Relaxed structures from a DFT study of an adlayer of N(CH3)2 on N-terminated ε-TaN(10-11)

They can include metastable forms and reference structures, such as a clean host or a free molecule. Learned potentials proposed many of the starting structures, and made any amorphous part.

A slab (C10H30N53Ta48), relaxed in rev-vdW-DF2 with the first 56 atoms held:
141
Lattice="10.7408 0 0 0 10.4199 0 0 0 27.5" pbc="T T F"
N 3.712 1.023 6
N 9.083 3.628 6
N 3.712 6.233 6
N 9.083 8.838 6
Ta 5.541 0 6.553
Ta 0.17 2.605 6.553
Ta 5.541 5.21 6.553
Ta 0.17 7.815 6.553
Ta 2.224 0 6.961
N 7.594 0.559 6.961
Ta 7.594 2.605 6.961
N 2.224 3.164 6.961
Ta 2.224 5.21 6.961
N 7.594 5.769 6.961
Ta 7.594 7.815 6.961
N 2.224 8.374 6.961
Ta 9.648 0 7.369
Ta 4.277 2.605 7.369
Ta 9.648 5.21 7.369
Ta 4.277 7.815 7.369
N 0.735 1.023 7.922
N 6.106 3.628 7.922
N 0.735 6.233 7.922
N 6.106 8.838 7.922
N 5.292 1.023 8.447
N 10.662 3.628 8.447
N 5.292 6.233 8.447
N 10.662 8.838 8.447
Ta 7.12 0 9
Ta 1.75 2.605 9
Ta 7.12 5.21 9
Ta 1.75 7.815 9
Ta 3.803 0 9.408
N 9.174 0.559 9.408
Ta 9.174 2.605 9.408
N 3.803 3.164 9.408
Ta 3.803 5.21 9.408
N 9.174 5.769 9.408
Ta 9.174 7.815 9.408
N 3.803 8.374 9.408
Ta 0.486 0 9.816
Ta 5.857 2.605 9.816
Ta 0.486 5.21 9.816
Ta 5.857 7.815 9.816
N 2.315 1.023 10.369
N 7.685 3.628 10.369
N 2.315 6.233 10.369
N 7.685 8.838 10.369
N 6.872 1.023 10.894
N 1.501 3.628 10.894
N 6.872 6.233 10.894
N 1.501 8.838 10.894
Ta 8.7 0 11.447
Ta 3.33 2.605 11.447
Ta 8.7 5.21 11.447
Ta 3.33 7.815 11.447
N 0.012 0.554 11.84
Ta 0.003 2.606 11.836
N 0.021 5.765 11.848
Ta 0.011 7.812 11.844
N 5.385 8.363 11.839
Ta 5.38 10.413 11.833
N 5.378 3.159 11.859
Ta 5.383 5.199 11.856
Ta 7.443 2.599 12.273
Ta 2.092 5.208 12.289
Ta 7.457 7.812 12.258
Ta 2.082 10.417 12.263
N 3.896 1.024 12.807
N 9.257 3.637 12.779
N 3.886 6.22 12.804
N 9.258 8.841 12.79
N 8.434 0.993 13.395
N 8.426 6.201 13.372
N 3.043 8.795 13.359
N 3.069 3.596 13.472
Ta 4.977 2.544 13.947
Ta 10.345 5.179 13.896
Ta 4.988 7.776 13.876
Ta 10.356 10.382 13.886
Ta 1.441 2.574 14.187
Ta 6.864 5.181 14.212
Ta 1.45 7.808 14.234
N 6.965 8.391 14.242
Ta 6.82 10.376 14.198
N 1.589 0.587 14.252
N 6.972 3.17 14.255
N 1.59 5.822 14.264
Ta 3.665 10.35 14.731
Ta 9.048 2.588 14.773
Ta 3.622 5.285 14.834
Ta 9.027 7.826 14.752
N 0.009 3.576 15.121
N 5.412 6.184 15.109
N 10.728 8.794 15.145
N 5.378 0.866 15.158
N 4.535 3.526 15.924
H 2.525 2.8 16.25
H 6.436 4.373 16.514
H 8.2 0.075 16.591
H 0.94 0.335 16.59
H 0.882 5.686 16.55
H 6.313 7.832 16.587
N 2.931 10.043 16.6
N 8.824 2.094 16.719
N 2.992 5.783 16.736
N 8.406 7.636 16.674
H 6.25 2.623 16.802
C 3.512 2.866 16.755
C 5.721 3.587 16.812
H 3.823 1.843 17.009
H 4.824 9.214 17.077
C 1.72 0.024 17.292
C 8.348 0.871 17.341
H 9.531 4.006 17.305
C 1.66 5.873 17.298
H 10.428 7.482 17.255
C 7.122 7.811 17.322
H 4.961 6.048 17.454
C 3.936 9.622 17.574
H 3.326 3.438 17.678
C 9.43 7.447 17.696
C 9.18 3.067 17.75
H 5.42 3.821 17.844
C 3.935 5.987 17.824
H 1.5 6.868 17.76
H 7.394 1.024 17.883
H 7.108 8.744 17.922
H 1.322 9.607 17.898
H 1.93 0.861 17.991
H 6.928 6.976 18.024
H 9.095 0.495 18.07
H 1.526 5.127 18.113
H 4.254 0.056 18.209
H 9.3 6.477 18.216
H 3.526 8.844 18.241
H 9.986 2.666 18.397
H 8.309 3.287 18.401
H 3.7 6.926 18.358
H 9.364 8.249 18.458
H 3.865 5.186 18.59

A slab (C10H30N53Ta48), relaxed in rev-vdW-DF2 with the first 56 atoms held:
141
Lattice="10.7408 0 0 0 10.4199 0 0 0 27.5" pbc="T T F"
N 3.712 1.023 6
N 9.083 3.628 6
N 3.712 6.233 6
N 9.083 8.838 6
Ta 5.541 0 6.553
Ta 0.17 2.605 6.553
Ta 5.541 5.21 6.553
Ta 0.17 7.815 6.553
Ta 2.224 0 6.961
N 7.594 0.559 6.961
Ta 7.594 2.605 6.961
N 2.224 3.164 6.961
Ta 2.224 5.21 6.961
N 7.594 5.769 6.961
Ta 7.594 7.815 6.961
N 2.224 8.374 6.961
Ta 9.648 0 7.369
Ta 4.277 2.605 7.369
Ta 9.648 5.21 7.369
Ta 4.277 7.815 7.369
N 0.735 1.023 7.922
N 6.106 3.628 7.922
N 0.735 6.233 7.922
N 6.106 8.838 7.922
N 5.292 1.023 8.447
N 10.662 3.628 8.447
N 5.292 6.233 8.447
N 10.662 8.838 8.447
Ta 7.12 0 9
Ta 1.75 2.605 9
Ta 7.12 5.21 9
Ta 1.75 7.815 9
Ta 3.803 0 9.408
N 9.174 0.559 9.408
Ta 9.174 2.605 9.408
N 3.803 3.164 9.408
Ta 3.803 5.21 9.408
N 9.174 5.769 9.408
Ta 9.174 7.815 9.408
N 3.803 8.374 9.408
Ta 0.486 0 9.816
Ta 5.857 2.605 9.816
Ta 0.486 5.21 9.816
Ta 5.857 7.815 9.816
N 2.315 1.023 10.369
N 7.685 3.628 10.369
N 2.315 6.233 10.369
N 7.685 8.838 10.369
N 6.872 1.023 10.894
N 1.501 3.628 10.894
N 6.872 6.233 10.894
N 1.501 8.838 10.894
Ta 8.7 0 11.447
Ta 3.33 2.605 11.447
Ta 8.7 5.21 11.447
Ta 3.33 7.815 11.447
N 0.012 0.553 11.841
Ta 0.003 2.604 11.836
N 0.023 5.764 11.848
Ta 0.011 7.811 11.843
N 5.384 8.365 11.838
Ta 5.378 10.415 11.832
N 5.379 3.159 11.859
Ta 5.385 5.199 11.858
Ta 7.443 2.6 12.274
Ta 2.094 5.209 12.289
Ta 7.455 7.812 12.255
Ta 2.081 10.417 12.264
N 3.895 1.024 12.809
N 9.258 3.636 12.778
N 3.888 6.222 12.805
N 9.256 8.839 12.792
N 8.435 0.992 13.398
N 8.426 6.201 13.362
N 3.042 8.794 13.363
N 3.07 3.597 13.471
Ta 4.978 2.546 13.948
Ta 10.346 5.179 13.894
Ta 4.989 7.78 13.878
Ta 10.356 10.376 13.888
Ta 1.443 2.573 14.185
Ta 6.87 5.186 14.221
Ta 1.445 7.808 14.237
N 6.964 8.398 14.231
Ta 6.814 10.38 14.194
N 1.585 0.586 14.252
N 6.974 3.171 14.258
N 1.593 5.823 14.266
Ta 9.024 7.809 14.74
Ta 3.66 10.354 14.735
Ta 9.05 2.593 14.769
Ta 3.631 5.287 14.831
N 0.013 3.576 15.119
N 5.416 6.194 15.112
N 5.373 0.868 15.16
N 10.722 8.788 15.152
N 4.541 3.531 15.925
H 2.531 2.812 16.251
H 8.142 0.087 16.537
H 6.444 4.382 16.512
H 0.925 0.354 16.573
H 0.925 5.575 16.552
N 8.313 7.547 16.62
H 6.279 8.047 16.573
N 2.919 10.066 16.606
N 8.855 2.071 16.714
N 3.015 5.79 16.734
H 6.255 2.633 16.811
C 3.516 2.879 16.759
C 5.727 3.598 16.813
H 3.825 1.857 17.018
H 10.247 6.869 17.099
H 4.818 9.278 17.122
C 1.697 0.041 17.282
C 8.338 0.851 17.308
H 9.683 3.915 17.347
C 1.68 5.888 17.281
C 7.087 7.9 17.296
H 4.979 6.082 17.446
H 1.464 6.922 17.624
C 9.307 7.119 17.595
C 3.912 9.668 17.6
H 3.331 3.459 17.677
C 9.272 2.991 17.77
H 5.425 3.839 17.843
C 3.954 6.019 17.819
H 7.4 1.027 17.873
H 7.213 8.82 17.902
H 1.292 9.62 17.879
H 9.082 0.418 18.009
H 1.896 0.876 17.987
H 6.785 7.096 17.993
H 8.958 6.224 18.147
H 4.2 0.109 18.239
H 1.572 5.232 18.174
H 3.712 6.965 18.337
H 9.508 7.923 18.331
H 3.505 8.884 18.263
H 10.05 2.522 18.405
H 8.418 3.248 18.428
H 3.889 5.228 18.597

A slab (C10H30N53Ta48), relaxed in rev-vdW-DF2 with the first 56 atoms held:
141
Lattice="10.7408 0 0 0 10.4199 0 0 0 27.5" pbc="T T F"
N 3.712 1.023 6
N 9.083 3.628 6
N 3.712 6.233 6
N 9.083 8.838 6
Ta 5.541 0 6.553
Ta 0.17 2.605 6.553
Ta 5.541 5.21 6.553
Ta 0.17 7.815 6.553
Ta 2.224 0 6.961
N 7.594 0.559 6.961
Ta 7.594 2.605 6.961
N 2.224 3.164 6.961
Ta 2.224 5.21 6.961
N 7.594 5.769 6.961
Ta 7.594 7.815 6.961
N 2.224 8.374 6.961
Ta 9.648 0 7.369
Ta 4.277 2.605 7.369
Ta 9.648 5.21 7.369
Ta 4.277 7.815 7.369
N 0.735 1.023 7.922
N 6.106 3.628 7.922
N 0.735 6.233 7.922
N 6.106 8.838 7.922
N 5.292 1.023 8.447
N 10.662 3.628 8.447
N 5.292 6.233 8.447
N 10.662 8.838 8.447
Ta 7.12 0 9
Ta 1.75 2.605 9
Ta 7.12 5.21 9
Ta 1.75 7.815 9
Ta 3.803 0 9.408
N 9.174 0.559 9.408
Ta 9.174 2.605 9.408
N 3.803 3.164 9.408
Ta 3.803 5.21 9.408
N 9.174 5.769 9.408
Ta 9.174 7.815 9.408
N 3.803 8.374 9.408
Ta 0.486 0 9.816
Ta 5.857 2.605 9.816
Ta 0.486 5.21 9.816
Ta 5.857 7.815 9.816
N 2.315 1.023 10.369
N 7.685 3.628 10.369
N 2.315 6.233 10.369
N 7.685 8.838 10.369
N 6.872 1.023 10.894
N 1.501 3.628 10.894
N 6.872 6.233 10.894
N 1.501 8.838 10.894
Ta 8.7 0 11.447
Ta 3.33 2.605 11.447
Ta 8.7 5.21 11.447
Ta 3.33 7.815 11.447
N 0.009 0.549 11.843
Ta 0.004 2.601 11.834
N 0.023 5.765 11.845
Ta 0.01 7.813 11.844
N 5.383 8.365 11.837
Ta 5.375 10.416 11.829
N 5.38 3.162 11.863
Ta 5.387 5.202 11.865
Ta 7.442 2.602 12.282
Ta 2.097 5.209 12.284
Ta 7.452 7.812 12.254
Ta 2.077 10.416 12.264
N 3.893 1.028 12.807
N 9.259 3.632 12.778
N 3.889 6.223 12.807
N 9.255 8.84 12.787
N 8.423 6.197 13.342
N 8.434 0.988 13.413
N 3.042 8.794 13.361
N 3.069 3.6 13.47
Ta 10.347 5.187 13.883
Ta 4.99 7.779 13.886
Ta 10.353 10.364 13.893
Ta 4.977 2.555 13.951
Ta 1.446 2.572 14.176
Ta 1.446 7.813 14.242
N 6.971 8.396 14.235
Ta 6.805 10.376 14.184
N 1.581 0.581 14.254
N 6.978 3.184 14.275
Ta 6.87 5.205 14.251
N 1.592 5.829 14.251
Ta 9.045 7.752 14.722
Ta 3.663 10.351 14.726
Ta 9.054 2.613 14.767
Ta 3.613 5.297 14.836
N 0.02 3.579 15.111
N 5.396 6.21 15.133
N 5.368 0.873 15.156
N 10.713 8.78 15.161
N 4.519 3.541 15.935
H 2.523 2.778 16.245
H 6.422 4.39 16.519
H 0.849 5.695 16.487
N 8.287 7.171 16.533
H 0.971 0.38 16.594
H 7.571 0.481 16.558
H 6.708 8.567 16.633
N 2.931 10.012 16.59
N 8.992 2.057 16.724
N 2.943 5.819 16.723
H 6.224 2.648 16.842
C 3.502 2.866 16.761
C 5.701 3.615 16.827
H 9.583 5.533 16.856
H 3.831 1.849 17.022
H 4.754 9.033 17.058
C 1.594 5.986 17.232
C 1.734 0.019 17.291
C 8.235 0.955 17.299
C 7.284 7.905 17.288
H 10.445 3.44 17.394
C 8.915 6.194 17.417
H 4.895 6.071 17.483
H 1.394 7.035 17.541
C 3.93 9.559 17.557
H 8.92 0.175 17.685
H 3.297 3.438 17.681
C 9.773 2.675 17.794
C 3.861 6.005 17.835
H 6.58 7.211 17.783
H 5.396 3.871 17.854
H 8.142 5.567 17.907
H 1.299 9.602 17.87
H 1.974 0.828 18.012
H 7.591 1.294 18.135
H 1.438 5.355 18.135
H 7.76 8.515 18.082
H 4.351 10.414 18.128
H 9.495 6.693 18.22
H 10.376 1.909 18.319
H 3.474 8.865 18.283
H 3.618 6.935 18.378
H 9.103 3.134 18.548
H 3.777 5.191 18.587

A slab (C10H30N53Ta48), relaxed in rev-vdW-DF2 with the first 56 atoms held:
141
Lattice="10.7408 0 0 0 10.4199 0 0 0 27.5" pbc="T T F"
N 3.712 1.023 6
N 9.083 3.628 6
N 3.712 6.233 6
N 9.083 8.838 6
Ta 5.541 0 6.553
Ta 0.17 2.605 6.553
Ta 5.541 5.21 6.553
Ta 0.17 7.815 6.553
Ta 2.224 0 6.961
N 7.594 0.559 6.961
Ta 7.594 2.605 6.961
N 2.224 3.164 6.961
Ta 2.224 5.21 6.961
N 7.594 5.769 6.961
Ta 7.594 7.815 6.961
N 2.224 8.374 6.961
Ta 9.648 0 7.369
Ta 4.277 2.605 7.369
Ta 9.648 5.21 7.369
Ta 4.277 7.815 7.369
N 0.735 1.023 7.922
N 6.106 3.628 7.922
N 0.735 6.233 7.922
N 6.106 8.838 7.922
N 5.292 1.023 8.447
N 10.662 3.628 8.447
N 5.292 6.233 8.447
N 10.662 8.838 8.447
Ta 7.12 0 9
Ta 1.75 2.605 9
Ta 7.12 5.21 9
Ta 1.75 7.815 9
Ta 3.803 0 9.408
N 9.174 0.559 9.408
Ta 9.174 2.605 9.408
N 3.803 3.164 9.408
Ta 3.803 5.21 9.408
N 9.174 5.769 9.408
Ta 9.174 7.815 9.408
N 3.803 8.374 9.408
Ta 0.486 0 9.816
Ta 5.857 2.605 9.816
Ta 0.486 5.21 9.816
Ta 5.857 7.815 9.816
N 2.315 1.023 10.369
N 7.685 3.628 10.369
N 2.315 6.233 10.369
N 7.685 8.838 10.369
N 6.872 1.023 10.894
N 1.501 3.628 10.894
N 6.872 6.233 10.894
N 1.501 8.838 10.894
Ta 8.7 0 11.447
Ta 3.33 2.605 11.447
Ta 8.7 5.21 11.447
Ta 3.33 7.815 11.447
N 0.009 0.549 11.842
Ta 0.004 2.601 11.835
N 0.024 5.765 11.845
Ta 0.01 7.813 11.844
N 5.383 8.365 11.838
Ta 5.375 10.416 11.829
N 5.38 3.162 11.863
Ta 5.387 5.202 11.865
Ta 7.442 2.602 12.282
Ta 2.097 5.209 12.285
Ta 7.452 7.812 12.254
Ta 2.077 10.417 12.264
N 3.893 1.028 12.807
N 9.259 3.632 12.778
N 3.889 6.222 12.807
N 9.255 8.84 12.787
N 8.423 6.197 13.342
N 8.434 0.987 13.413
N 3.042 8.794 13.361
N 3.069 3.6 13.47
Ta 10.347 5.187 13.884
Ta 4.99 7.779 13.886
Ta 10.353 10.363 13.892
Ta 4.977 2.554 13.95
Ta 1.446 2.573 14.177
Ta 1.446 7.812 14.242
N 6.971 8.396 14.234
Ta 6.805 10.376 14.184
N 1.581 0.582 14.254
N 6.978 3.184 14.274
Ta 6.87 5.204 14.25
N 1.592 5.828 14.252
Ta 9.044 7.753 14.722
Ta 3.662 10.351 14.725
Ta 9.054 2.611 14.766
Ta 3.614 5.296 14.838
N 0.019 3.579 15.112
N 5.397 6.209 15.133
N 5.368 0.872 15.157
N 10.713 8.78 15.161
N 4.522 3.538 15.936
H 2.529 2.768 16.246
H 7.649 0.405 16.533
H 6.424 4.389 16.52
H 0.853 5.695 16.488
N 8.284 7.18 16.534
H 0.971 0.398 16.591
H 6.686 8.554 16.627
N 2.923 10.009 16.587
N 8.99 2.045 16.72
N 2.945 5.812 16.726
H 6.232 2.644 16.833
C 3.507 2.86 16.762
C 5.706 3.609 16.826
H 9.599 5.559 16.863
H 3.839 1.845 17.025
H 4.736 9.011 17.053
C 1.597 5.983 17.234
C 1.729 0.023 17.287
C 8.259 0.924 17.29
C 7.272 7.905 17.286
H 10.397 3.471 17.399
C 8.923 6.213 17.422
H 4.899 6.054 17.486
H 1.4 7.032 17.544
C 3.917 9.544 17.553
H 8.961 0.181 17.717
H 3.3 3.433 17.681
C 9.746 2.685 17.795
C 3.864 5.992 17.838
H 6.578 7.205 17.786
H 5.403 3.858 17.855
H 8.157 5.578 17.913
H 1.284 9.606 17.859
H 1.976 0.824 18.015
H 7.569 1.249 18.094
H 1.438 5.351 18.135
H 7.74 8.527 18.075
H 4.345 10.393 18.128
H 9.496 6.722 18.224
H 10.369 1.938 18.324
H 3.453 8.851 18.276
H 3.626 6.923 18.383
H 9.059 3.125 18.545
H 3.777 5.178 18.588

A slab (C12H36N54Ta48), relaxed in rev-vdW-DF2 with the first 56 atoms held:
150
Lattice="10.7408 0 0 0 10.4199 0 0 0 27.5" pbc="T T F"
N 3.712 1.023 6
N 9.083 3.628 6
N 3.712 6.233 6
N 9.083 8.838 6
Ta 5.541 0 6.553
Ta 0.17 2.605 6.553
Ta 5.541 5.21 6.553
Ta 0.17 7.815 6.553
Ta 2.224 0 6.961
N 7.594 0.559 6.961
Ta 7.594 2.605 6.961
N 2.224 3.164 6.961
Ta 2.224 5.21 6.961
N 7.594 5.769 6.961
Ta 7.594 7.815 6.961
N 2.224 8.374 6.961
Ta 9.648 0 7.369
Ta 4.277 2.605 7.369
Ta 9.648 5.21 7.369
Ta 4.277 7.815 7.369
N 0.735 1.023 7.922
N 6.106 3.628 7.922
N 0.735 6.233 7.922
N 6.106 8.838 7.922
N 5.292 1.023 8.447
N 10.662 3.628 8.447
N 5.292 6.233 8.447
N 10.662 8.838 8.447
Ta 7.12 0 9
Ta 1.75 2.605 9
Ta 7.12 5.21 9
Ta 1.75 7.815 9
Ta 3.803 0 9.408
N 9.174 0.559 9.408
Ta 9.174 2.605 9.408
N 3.803 3.164 9.408
Ta 3.803 5.21 9.408
N 9.174 5.769 9.408
Ta 9.174 7.815 9.408
N 3.803 8.374 9.408
Ta 0.486 0 9.816
Ta 5.857 2.605 9.816
Ta 0.486 5.21 9.816
Ta 5.857 7.815 9.816
N 2.315 1.023 10.369
N 7.685 3.628 10.369
N 2.315 6.233 10.369
N 7.685 8.838 10.369
N 6.872 1.023 10.894
N 1.501 3.628 10.894
N 6.872 6.233 10.894
N 1.501 8.838 10.894
Ta 8.7 0 11.447
Ta 3.33 2.605 11.447
Ta 8.7 5.21 11.447
Ta 3.33 7.815 11.447
N 0.01 0.546 11.833
Ta 0.004 2.6 11.827
Ta 5.373 5.199 11.847
Ta 0.009 7.807 11.847
N 5.385 8.361 11.842
Ta 5.379 10.414 11.83
N 5.378 3.156 11.853
N 0.01 5.765 11.86
Ta 2.088 0.001 12.257
Ta 7.445 2.599 12.279
Ta 2.075 5.208 12.291
Ta 7.464 7.812 12.27
N 3.899 1.032 12.8
N 9.267 3.635 12.793
N 3.88 6.219 12.818
N 9.257 8.832 12.799
N 8.429 0.978 13.388
N 8.431 6.209 13.432
N 3.05 8.803 13.351
N 3.066 3.617 13.47
Ta 4.978 2.561 13.931
Ta 10.316 5.165 13.93
Ta 4.976 7.79 13.874
Ta 10.365 10.389 13.866
N 1.61 0.573 14.25
Ta 1.44 2.553 14.157
Ta 6.831 5.17 14.16
Ta 1.469 7.816 14.195
N 6.967 8.416 14.244
Ta 6.804 10.395 14.182
N 6.978 3.16 14.29
N 1.575 5.818 14.27
Ta 3.679 10.363 14.734
Ta 9.078 2.545 14.763
Ta 8.98 7.907 14.81
Ta 3.608 5.322 14.877
N 5.366 0.898 15.136
N 0.022 3.504 15.125
N 5.422 6.181 15.081
N 0.028 8.803 15.114
N 4.431 3.557 15.875
N 9.73 6.134 15.888
H 2.294 3.524 16.232
H 7.606 5.847 16.201
H 3.112 1.919 16.299
C 3.232 2.989 16.52
H 6.447 3.831 16.501
H 0.978 6.677 16.503
H 4.218 7.797 16.546
H 6.292 8.359 16.547
H 1.013 10.357 16.6
H 6.89 1.435 16.736
N 8.894 2.138 16.75
C 8.591 5.592 16.652
N 8.394 8.522 16.714
N 3.125 10.255 16.699
H 8.659 4.5 16.777
C 0.104 6.109 16.841
C 5.441 3.771 16.929
N 3.213 5.952 16.888
H 0.418 5.065 16.963
H 0.097 2.755 17.316
C 7.074 8.452 17.306
H 5.148 10.259 17.327
C 1.826 10.396 17.33
C 7.727 1.591 17.426
C 3.85 7.169 17.362
H 10.377 8.728 17.413
H 5.231 4.696 17.488
H 5.438 2.917 17.621
H 3.285 3.097 17.61
H 8.54 6.065 17.648
C 4.143 10.345 17.744
C 9.914 2.382 17.767
H 10.54 6.496 17.824
C 9.352 8.728 17.79
H 7.973 0.631 17.905
H 1.769 0.934 17.889
H 1.956 4.543 17.926
H 3.12 7.772 17.94
H 6.867 9.336 17.937
H 4.701 6.951 18.047
H 6.985 7.574 17.984
C 2.649 5.368 18.098
H 1.667 9.591 18.077
H 7.399 2.274 18.235
H 4.068 0.901 18.269
H 10.131 1.452 18.324
H 9.169 9.694 18.301
H 9.552 3.126 18.508
H 4.001 9.562 18.51
H 9.249 7.955 18.581
H 2.091 6.138 18.67
H 3.443 5.001 18.789

A slab (C12H36N54Ta48), relaxed in rev-vdW-DF2 with the first 56 atoms held:
150
Lattice="10.7408 0 0 0 10.4199 0 0 0 27.5" pbc="T T F"
N 3.712 1.023 6
N 9.083 3.628 6
N 3.712 6.233 6
N 9.083 8.838 6
Ta 5.541 0 6.553
Ta 0.17 2.605 6.553
Ta 5.541 5.21 6.553
Ta 0.17 7.815 6.553
Ta 2.224 0 6.961
N 7.594 0.559 6.961
Ta 7.594 2.605 6.961
N 2.224 3.164 6.961
Ta 2.224 5.21 6.961
N 7.594 5.769 6.961
Ta 7.594 7.815 6.961
N 2.224 8.374 6.961
Ta 9.648 0 7.369
Ta 4.277 2.605 7.369
Ta 9.648 5.21 7.369
Ta 4.277 7.815 7.369
N 0.735 1.023 7.922
N 6.106 3.628 7.922
N 0.735 6.233 7.922
N 6.106 8.838 7.922
N 5.292 1.023 8.447
N 10.662 3.628 8.447
N 5.292 6.233 8.447
N 10.662 8.838 8.447
Ta 7.12 0 9
Ta 1.75 2.605 9
Ta 7.12 5.21 9
Ta 1.75 7.815 9
Ta 3.803 0 9.408
N 9.174 0.559 9.408
Ta 9.174 2.605 9.408
N 3.803 3.164 9.408
Ta 3.803 5.21 9.408
N 9.174 5.769 9.408
Ta 9.174 7.815 9.408
N 3.803 8.374 9.408
Ta 0.486 0 9.816
Ta 5.857 2.605 9.816
Ta 0.486 5.21 9.816
Ta 5.857 7.815 9.816
N 2.315 1.023 10.369
N 7.685 3.628 10.369
N 2.315 6.233 10.369
N 7.685 8.838 10.369
N 6.872 1.023 10.894
N 1.501 3.628 10.894
N 6.872 6.233 10.894
N 1.501 8.838 10.894
Ta 8.7 0 11.447
Ta 3.33 2.605 11.447
Ta 8.7 5.21 11.447
Ta 3.33 7.815 11.447
Ta 0.003 2.594 11.847
Ta 5.379 5.202 11.846
N 0.014 5.756 11.842
Ta 0.009 7.809 11.83
N 5.38 8.361 11.833
Ta 5.375 10.415 11.827
N 0.007 0.551 11.854
N 5.381 3.16 11.86
Ta 7.446 2.603 12.291
Ta 2.093 5.207 12.27
Ta 7.458 7.816 12.257
Ta 2.074 10.413 12.279
N 3.897 1.03 12.792
N 9.25 3.613 12.818
N 3.886 6.227 12.799
N 9.269 8.847 12.8
N 3.061 3.604 13.432
N 8.42 6.198 13.351
N 3.059 8.793 13.388
N 8.436 1.012 13.47
Ta 4.946 2.56 13.93
Ta 10.346 5.184 13.875
Ta 4.995 7.784 13.866
Ta 10.349 10.375 13.931
Ta 1.461 2.564 14.16
Ta 6.839 5.211 14.194
N 1.596 5.81 14.244
Ta 1.434 7.79 14.182
Ta 6.811 10.368 14.157
N 1.608 0.555 14.289
N 6.946 3.214 14.27
N 6.98 8.387 14.251
Ta 9.049 7.757 14.734
Ta 3.609 5.302 14.81
Ta 3.708 10.36 14.762
Ta 8.979 2.716 14.878
N 5.392 0.899 15.125
N 0.051 3.575 15.081
N 5.398 6.198 15.114
N 10.736 8.712 15.136
N 9.803 0.95 15.875
N 4.36 3.528 15.888
H 7.668 0.907 16.236
H 2.237 3.239 16.202
H 8.494 9.726 16.304
C 8.609 0.377 16.524
H 1.079 1.23 16.499
H 6.346 4.08 16.504
H 9.58 5.191 16.548
H 0.92 5.747 16.546
H 6.385 7.745 16.602
C 3.223 2.985 16.653
N 3.022 5.913 16.714
N 8.497 7.644 16.7
H 1.52 9.251 16.732
N 3.525 9.951 16.748
H 3.292 1.893 16.778
C 5.476 3.504 16.84
C 0.074 1.168 16.929
N 8.583 3.342 16.889
H 5.797 2.462 16.955
H 5.467 0.148 17.317
C 1.7 5.841 17.306
H 10.52 7.653 17.324
C 7.198 7.782 17.333
C 9.224 4.557 17.364
H 5.004 6.121 17.415
C 2.358 9.401 17.421
H 10.604 2.093 17.486
H 0.074 0.314 17.621
H 8.664 0.486 17.613
H 3.171 3.458 17.649
C 9.516 7.732 17.744
H 5.171 3.883 17.825
C 3.979 6.117 17.792
C 4.544 10.193 17.767
H 7.329 1.93 17.924
H 1.493 6.724 17.937
H 2.603 8.438 17.894
H 7.141 8.74 17.893
H 10.084 4.334 18.036
H 1.613 4.962 17.983
H 8.5 5.154 17.955
C 8.019 2.756 18.099
H 7.041 6.976 18.077
H 2.03 10.079 18.235
H 3.795 7.081 18.305
H 9.437 8.704 18.274
H 4.762 9.261 18.32
H 4.181 0.513 18.511
H 9.379 6.943 18.505
H 3.878 5.341 18.58
H 7.459 3.524 18.669
H 8.813 2.392 18.791
